Relaxed structures: Fm-3m NaF(100) on P-4m2 AlInP2(112) [zincblende (110)]

9 cells of NaF(100) on 2 of AlInP2(112), with [011] along [20-1]; the film is strained by +1.8% and −4.1% in the plane and +0.6% along its normal. The learned potential PET-MAD placed the film on the substrate, for up to three pairs of terminations. DFT then relaxed up to 6 Å on each side of the interface, with the rest of the substrate held and the rest of the film rigid, and the same atoms of each slab alone.

The interface (18 Al, 72 F, 18 In, 72 Na and 36 P atoms), relaxed in r2SCAN+rVV10:
216
Lattice="5.6563 8.0216 0 -5.6563 8.0216 0 0 0 50.4" pbc="T T F"
P -1.476 5.844 7.555
P -1.476 13.866 7.555
P -1.676 10.062 7.717
P 3.98 10.062 7.717
In -0.392 7.989 8.234
In 5.264 7.989 8.234
Al -0.423 3.911 8.28
Al -0.423 11.933 8.28
In -2.831 5.938 9.73
In 2.826 5.938 9.73
P 1.394 3.85 9.756
Al -2.841 9.967 9.778
Al 2.815 9.967 9.778
P 1.394 11.872 9.756
P -4.234 8.043 9.949
P 1.422 8.043 9.949
P -1.431 9.877 11.731
P 4.225 9.877 11.731
In -0.025 3.963 11.874
P -1.457 6.053 11.901
P 4.2 6.053 11.901
Al -0.015 7.956 11.865
In -0.025 11.985 11.874
Al -0.015 15.978 11.865
Al -2.828 5.96 13.846
Al 2.828 5.96 13.846
P -4.242 7.875 13.756
P 1.414 7.875 13.756
In -2.828 9.971 13.846
In 2.828 9.971 13.846
P 1.414 4.045 13.935
P 1.414 12.067 13.935
P -1.414 5.881 15.761
P -1.414 13.903 15.761
P -1.414 2.051 15.941
Al 0 3.966 15.851
In 0 7.977 15.851
P -1.414 10.073 15.941
Al 0 11.988 15.851
In 0 15.998 15.851
P 1.414 3.887 17.766
P 1.414 11.908 17.766
In -2.828 5.983 17.856
In 2.828 5.983 17.856
P -4.242 8.079 17.946
P 1.414 8.079 17.946
Al -2.828 9.993 17.856
Al 2.828 9.993 17.856
Al -0.016 7.995 19.838
P -1.423 9.915 19.772
P 4.211 9.903 19.8
Al -0.009 16.014 19.839
In -0.012 3.968 19.857
In 0.014 12.002 19.884
P -1.423 6.072 19.966
P 4.239 6.074 19.954
P -4.198 7.892 21.738
P 1.425 7.928 21.747
Al -2.792 5.963 21.933
Al 2.808 5.989 21.87
In -2.822 10.029 21.887
In 2.828 10.047 21.949
P 1.401 4.084 21.955
P 1.392 12.125 22.027
In 5.292 7.964 23.433
In -0.337 7.931 23.52
Al -0.103 3.994 23.794
Al -0.232 12.094 23.777
P 3.954 5.923 23.917
P -1.607 5.845 23.986
P -1.46 10.094 24.008
P -1.446 2.075 24.072
F 0.867 3.934 25.285
F 0.346 12.196 25.456
Na -2.628 11.772 26.082
Na 2.271 12.673 26.42
F 0.388 7.806 26.708
Na 2.641 8.2 26.665
Na 0.013 9.991 26.738
Na 0.722 5.65 26.787
Na -1.807 7.282 26.787
Na -4.3 8.909 26.828
Na -0.567 14.396 26.789
Na -1.316 2.74 26.905
F -4.011 6.753 26.881
F 2.928 5.792 27.01
F 4.854 8.591 26.983
F -2.281 9.716 27.033
F 2.171 10.445 26.976
F -1.324 4.959 27.067
F -1.8 7.303 29.147
Na 0.402 7.75 29.102
F 0.059 9.987 29.137
F -0.534 14.357 29.15
F -1.123 2.804 29.188
Na -1.511 5.05 29.229
F 0.714 5.489 29.166
Na 2.91 5.932 29.205
Na -3.994 6.81 29.15
F 2.591 8.165 29.168
Na 4.784 8.576 29.212
F -4.339 9.088 29.159
Na -2.132 9.54 29.214
Na 2.273 10.405 29.181
F 1.934 12.617 29.214
Na 1.056 3.291 29.329
F -2.432 11.749 29.297
Na -0.245 12.169 29.31
Na -1.185 2.815 31.5
F 1.015 3.271 31.536
F -1.486 5.051 31.502
Na 0.711 5.516 31.49
F 2.913 5.95 31.509
F -4.003 6.837 31.478
Na -1.803 7.284 31.471
F 0.39 7.731 31.456
Na 2.586 8.171 31.477
F 4.793 8.609 31.496
Na -4.321 9.054 31.492
F -2.125 9.507 31.506
Na 0.078 9.945 31.483
F 2.277 10.398 31.491
Na -2.433 11.742 31.535
F -0.229 12.179 31.536
Na 1.97 12.63 31.499
Na -0.544 14.408 31.491
F -1.178 2.824 33.797
Na 1.022 3.27 33.797
Na -1.492 5.053 33.797
F 0.708 5.498 33.797
Na 2.907 5.944 33.797
Na -4.006 6.835 33.797
F -1.806 7.281 33.797
Na 0.393 7.727 33.797
F 2.593 8.172 33.797
Na 4.793 8.618 33.797
F -4.32 9.063 33.797
Na -2.12 9.509 33.797
F 0.079 9.955 33.797
Na 2.279 10.4 33.797
F -2.435 11.737 33.797
Na -0.235 12.183 33.797
F 1.965 12.629 33.797
F -0.549 14.411 33.797
Na -1.178 2.824 36.083
F 1.022 3.27 36.083
F -1.492 5.053 36.083
Na 0.708 5.498 36.083
F 2.907 5.944 36.083
F -4.006 6.835 36.083
Na -1.806 7.281 36.083
F 0.393 7.727 36.083
Na 2.593 8.172 36.083
F 4.793 8.618 36.083
Na -4.32 9.063 36.083
F -2.12 9.509 36.083
Na 0.079 9.955 36.083
F 2.279 10.4 36.083
Na -2.435 11.737 36.083
F -0.235 12.183 36.083
Na 1.965 12.629 36.083
Na -0.549 14.411 36.083
F -1.178 2.824 38.369
Na 1.022 3.27 38.369
Na -1.492 5.053 38.369
F 0.708 5.498 38.369
Na 2.907 5.944 38.369
Na -4.006 6.835 38.369
F -1.806 7.281 38.369
Na 0.393 7.727 38.369
F 2.593 8.172 38.369
Na 4.793 8.618 38.369
F -4.32 9.063 38.369
Na -2.12 9.509 38.369
F 0.079 9.955 38.369
Na 2.279 10.4 38.369
F -2.435 11.737 38.369
Na -0.235 12.183 38.369
F 1.965 12.629 38.369
F -0.549 14.411 38.369
Na -1.184 2.829 40.671
F 1.015 3.274 40.664
F -1.499 5.057 40.664
Na 0.701 5.502 40.671
F 2.9 5.948 40.664
F -4.013 6.839 40.664
Na -1.812 7.285 40.671
F 0.386 7.731 40.664
Na 2.587 8.176 40.671
F 4.786 8.622 40.664
Na -4.326 9.068 40.671
F -2.127 9.513 40.664
Na 0.073 9.959 40.671
F 2.272 10.405 40.664
Na -2.441 11.741 40.671
F -0.242 12.187 40.664
Na 1.958 12.633 40.671
Na -0.555 14.415 40.671
F -1.179 2.824 42.989
Na 1.021 3.269 42.952
Na -1.492 5.051 42.952
F 0.707 5.497 42.989
Na 2.907 5.942 42.952
Na -4.006 6.834 42.952
F -1.807 7.28 42.989
Na 0.393 7.725 42.952
F 2.592 8.171 42.989
Na 4.792 8.616 42.952
F -4.321 9.062 42.989
Na -2.121 9.508 42.952
F 0.078 9.954 42.989
Na 2.279 10.399 42.952
F -2.436 11.736 42.989
Na -0.235 12.181 42.952
F 1.964 12.628 42.989
F -0.55 14.41 42.989

The strained slab of Fm-3m NaF(100) alone (72 F and 72 Na atoms), relaxed in r2SCAN+rVV10:
144
Lattice="5.6563 8.0216 0 -5.6563 8.0216 0 0 0 30.24" pbc="T T F"
Na -1.182 2.833 7.096
F 1.017 3.278 7.081
F -1.497 5.06 7.081
Na 0.702 5.506 7.1
F 2.903 5.952 7.081
F -4.01 6.843 7.081
Na -1.81 7.288 7.096
F 0.389 7.734 7.082
Na 2.588 8.18 7.097
F 4.788 8.626 7.08
Na -4.325 9.071 7.097
F -2.125 9.517 7.079
Na 0.075 9.961 7.097
F 2.274 10.408 7.08
Na -2.439 11.745 7.097
F -0.24 12.191 7.081
Na 1.959 12.636 7.098
Na -0.554 14.419 7.097
F -1.182 2.832 9.389
Na 1.018 3.277 9.386
Na -1.497 5.06 9.386
F 0.704 5.506 9.39
Na 2.903 5.952 9.383
Na -4.01 6.843 9.385
F -1.81 7.289 9.389
Na 0.389 7.734 9.389
F 2.589 8.18 9.389
Na 4.789 8.626 9.385
F -4.324 9.071 9.389
Na -2.125 9.517 9.383
F 0.075 9.963 9.389
Na 2.275 10.408 9.385
F -2.439 11.745 9.389
Na -0.24 12.191 9.386
F 1.96 12.636 9.39
F -0.553 14.419 9.389
Na -1.181 2.832 11.687
F 1.019 3.278 11.687
F -1.495 5.061 11.687
Na 0.705 5.506 11.689
F 2.904 5.952 11.687
F -4.009 6.843 11.687
Na -1.81 7.289 11.687
F 0.39 7.735 11.688
Na 2.59 8.18 11.687
F 4.79 8.626 11.687
Na -4.323 9.071 11.687
F -2.123 9.517 11.686
Na 0.076 9.963 11.688
F 2.276 10.408 11.687
Na -2.438 11.745 11.686
F -0.238 12.191 11.687
Na 1.961 12.636 11.687
Na -0.553 14.419 11.687
F -1.18 2.833 13.984
Na 1.02 3.278 13.984
Na -1.494 5.061 13.984
F 0.706 5.506 13.984
Na 2.905 5.952 13.984
Na -4.008 6.843 13.984
F -1.808 7.289 13.984
Na 0.391 7.735 13.984
F 2.591 8.18 13.984
Na 4.791 8.626 13.984
F -4.322 9.072 13.984
Na -2.123 9.517 13.984
F 0.077 9.963 13.984
Na 2.277 10.409 13.984
F -2.437 11.745 13.984
Na -0.237 12.191 13.984
F 1.963 12.637 13.984
F -0.551 14.419 13.984
Na -1.18 2.833 16.27
F 1.02 3.278 16.27
F -1.494 5.061 16.27
Na 0.706 5.506 16.27
F 2.905 5.952 16.27
F -4.008 6.843 16.27
Na -1.808 7.289 16.27
F 0.391 7.735 16.27
Na 2.591 8.18 16.27
F 4.791 8.626 16.27
Na -4.322 9.072 16.27
F -2.123 9.517 16.27
Na 0.077 9.963 16.27
F 2.277 10.409 16.27
Na -2.437 11.745 16.27
F -0.237 12.191 16.27
Na 1.963 12.637 16.27
Na -0.551 14.419 16.27
F -1.18 2.833 18.557
Na 1.02 3.278 18.557
Na -1.494 5.061 18.557
F 0.706 5.506 18.557
Na 2.905 5.952 18.557
Na -4.008 6.843 18.557
F -1.808 7.289 18.557
Na 0.391 7.735 18.557
F 2.591 8.18 18.557
Na 4.791 8.626 18.557
F -4.322 9.072 18.557
Na -2.123 9.517 18.557
F 0.077 9.963 18.557
Na 2.277 10.409 18.557
F -2.437 11.745 18.557
Na -0.237 12.191 18.557
F 1.963 12.637 18.557
F -0.551 14.419 18.557
Na -1.186 2.837 20.858
F 1.013 3.282 20.851
F -1.501 5.065 20.851
Na 0.699 5.51 20.858
F 2.898 5.956 20.851
F -4.015 6.848 20.851
Na -1.815 7.293 20.858
F 0.384 7.739 20.851
Na 2.585 8.184 20.858
F 4.784 8.63 20.851
Na -4.329 9.076 20.858
F -2.13 9.521 20.851
Na 0.071 9.967 20.858
F 2.27 10.413 20.851
Na -2.443 11.749 20.858
F -0.244 12.195 20.851
Na 1.956 12.641 20.858
Na -0.558 14.423 20.858
Na 1.019 3.277 23.139
Na -1.495 5.059 23.139
Na 2.905 5.951 23.139
Na -4.008 6.842 23.139
Na 0.391 7.733 23.139
Na 4.79 8.624 23.139
Na -2.123 9.516 23.139
Na 2.276 10.407 23.139
Na -0.238 12.19 23.139
F -1.181 2.832 23.177
F 0.705 5.505 23.177
F -1.809 7.288 23.177
F 2.59 8.179 23.177
F -4.323 9.071 23.177
F 0.076 9.962 23.177
F -2.438 11.745 23.177
F 1.962 12.636 23.177
F -0.552 14.418 23.177
